Relaxed structures: Pm-3m YbIn(100) on I4/mmm In(110)

4 cells of YbIn(100) on 5 of In(110), with [001] along [3-3-1]; the film is strained by −0.2% and −1.2% in the plane and +1.1% along its normal. The learned potential PET-MAD placed the film on the substrate, for up to three pairs of terminations. DFT then relaxed up to 6 Å on each side of the interface, with the rest of the substrate held and the rest of the film rigid, and the same atoms of each slab alone.

The interface (41 In and 16 Yb atoms), relaxed in r2SCAN+rVV10:
57
Lattice="3.2605 6.6448 0 -6.6761 3.3224 0 0 0 40.32" pbc="T T F"
In -6.675 3.321 7.378
In -3.352 3.321 7.378
In -0.03 3.321 7.378
In -3.383 6.644 7.378
In -0.061 6.643 7.378
In -1.676 1.656 9.714
In -5.029 4.978 9.714
In -1.707 4.978 9.714
In 1.616 4.978 9.714
In -1.738 8.301 9.714
In 0 0 12.049
In -3.354 3.322 12.049
In -0.031 3.322 12.049
In -3.385 6.645 12.049
In -0.062 6.645 12.049
In -4.967 5.003 14.389
In 2.116 4.93 14.627
In -2.04 6.341 14.873
In -0.919 3.505 15.075
In 0.746 7.638 15.078
In -5.28 2.729 16.204
In 0.878 2.808 17.525
In -2.476 4.494 17.597
In 2.041 5.796 17.719
In -0.856 7.174 17.843
Yb -5.066 3.441 19.42
Yb -1.681 1.815 19.511
Yb -3.461 6.732 19.726
Yb -0.107 4.947 19.895
In -2.708 4.145 21.639
In 2.475 5.993 21.601
In -0.925 7.674 21.589
In 0.769 2.396 21.652
Yb -0.096 5.06 23.532
Yb -3.428 6.727 23.533
Yb -1.733 1.732 23.625
Yb -5.07 3.369 23.682
In 0.757 2.561 25.547
In -2.581 4.223 25.547
In 2.387 5.884 25.547
In -0.951 7.545 25.547
Yb -1.728 1.731 27.439
Yb -5.066 3.392 27.439
Yb -0.097 5.053 27.439
Yb -3.435 6.715 27.439
In 0.757 2.561 29.451
In -2.581 4.222 29.451
In 2.388 5.883 29.451
In -0.95 7.544 29.451
Yb -1.725 1.73 31.37
Yb -5.063 3.391 31.37
Yb -0.095 5.053 31.37
Yb -3.433 6.714 31.37
In 0.759 2.56 33.28
In -2.579 4.222 33.28
In 2.389 5.883 33.28
In -0.949 7.544 33.28

The strained slab of Pm-3m YbIn(100) alone (16 In and 16 Yb atoms), relaxed in r2SCAN+rVV10:
32
Lattice="3.2605 6.6448 0 -6.6761 3.3224 0 0 0 28" pbc="T T F"
Yb -1.707 1.749 7.324
Yb -3.413 6.734 7.349
Yb -5.044 3.411 7.365
Yb -0.075 5.073 7.37
In 0.781 2.58 9.223
In -2.562 4.244 9.223
In 2.411 5.9 9.224
In -0.932 7.565 9.224
Yb -5.044 3.412 11.247
Yb -0.076 5.072 11.245
Yb -1.706 1.75 11.261
Yb -3.414 6.733 11.251
In 0.778 2.581 13.244
In -2.56 4.242 13.244
In 2.408 5.903 13.244
In -0.93 7.564 13.244
Yb -1.706 1.75 15.136
Yb -5.044 3.411 15.136
Yb -0.076 5.072 15.136
Yb -3.414 6.734 15.136
In 0.779 2.58 17.147
In -2.559 4.241 17.147
In 2.409 5.902 17.147
In -0.929 7.563 17.147
Yb -1.704 1.749 19.066
Yb -5.042 3.41 19.066
Yb -0.073 5.072 19.066
Yb -3.411 6.733 19.066
In 0.78 2.58 20.976
In -2.558 4.241 20.976
In 2.411 5.902 20.976
In -0.927 7.563 20.976

The interface (41 In and 16 Yb atoms), relaxed in r2SCAN+rVV10:
57
Lattice="3.2605 6.6448 0 -6.6761 3.3224 0 0 0 38.4" pbc="T T F"
In -6.675 3.321 6.615
In -3.352 3.321 6.615
In -0.03 3.321 6.615
In -3.383 6.644 6.615
In -0.061 6.643 6.615
In -1.676 1.656 8.95
In -5.029 4.978 8.95
In -1.707 4.978 8.95
In 1.616 4.978 8.95
In -1.738 8.301 8.95
In 0 0 11.285
In -3.354 3.322 11.285
In -0.031 3.322 11.285
In -3.385 6.645 11.285
In -0.062 6.645 11.285
In -4.979 4.943 13.723
In 1.573 5.043 13.725
In -1.796 8.271 13.746
In -1.629 1.726 13.751
In -1.703 4.999 13.827
In 0.001 0.03 15.923
In -2.756 3.09 16.392
In 0.242 3.963 16.364
In -3.657 6.09 16.351
In -0.659 6.952 16.387
In -0.695 2.118 18.585
In -4.613 4.076 18.589
In 1.221 5.997 18.578
In -2.7 7.954 18.575
Yb -1.697 5.038 19.69
Yb -3.33 1.712 20.4
Yb 1.641 3.376 20.429
Yb 0.008 0.05 20.883
In -0.924 2.761 22.315
In -3.962 4.27 22.312
In 0.565 5.799 22.314
In -2.473 7.309 22.316
Yb 0.009 0.051 24.354
Yb -3.329 1.712 24.354
Yb 1.639 3.373 24.354
Yb -1.699 5.035 24.354
In -0.845 2.543 26.246
In -4.183 4.204 26.246
In 0.785 5.865 26.246
In -2.553 7.527 26.246
Yb 0.006 0.048 28.216
Yb -3.332 1.71 28.216
Yb 1.636 3.371 28.216
Yb -1.702 5.032 28.216
In -0.847 2.542 30.247
In -4.185 4.204 30.247
In 0.783 5.865 30.247
In -2.555 7.526 30.247
Yb 0.007 0.05 32.132
Yb -3.332 1.711 32.132
Yb 1.637 3.372 32.132
Yb -1.701 5.033 32.132

The strained slab of Pm-3m YbIn(100) alone (16 In and 16 Yb atoms), relaxed in r2SCAN+rVV10:
32
Lattice="3.2605 6.6448 0 -6.6761 3.3224 0 0 0 26.88" pbc="T T F"
In -0.945 2.797 6.76
In -3.932 4.285 6.761
In 0.524 5.797 6.76
In -2.461 7.288 6.762
Yb 0.004 0.059 8.097
Yb -3.332 1.719 8.509
Yb 1.635 3.38 8.478
Yb -1.704 5.041 8.854
In -0.783 2.378 10.419
In -4.363 4.159 10.417
In 0.957 5.922 10.417
In -2.624 7.706 10.417
Yb 0.005 0.057 12.468
Yb -3.333 1.718 12.468
Yb 1.636 3.379 12.468
Yb -1.702 5.04 12.468
In -0.849 2.549 14.359
In -4.186 4.21 14.359
In 0.782 5.871 14.359
In -2.556 7.532 14.359
Yb 0.003 0.054 16.33
Yb -3.335 1.715 16.33
Yb 1.633 3.377 16.33
Yb -1.705 5.038 16.33
In -0.851 2.548 18.361
In -4.189 4.209 18.361
In 0.78 5.87 18.361
In -2.558 7.532 18.361
Yb 0.003 0.056 20.246
Yb -3.335 1.717 20.246
Yb 1.633 3.378 20.246
Yb -1.705 5.039 20.246
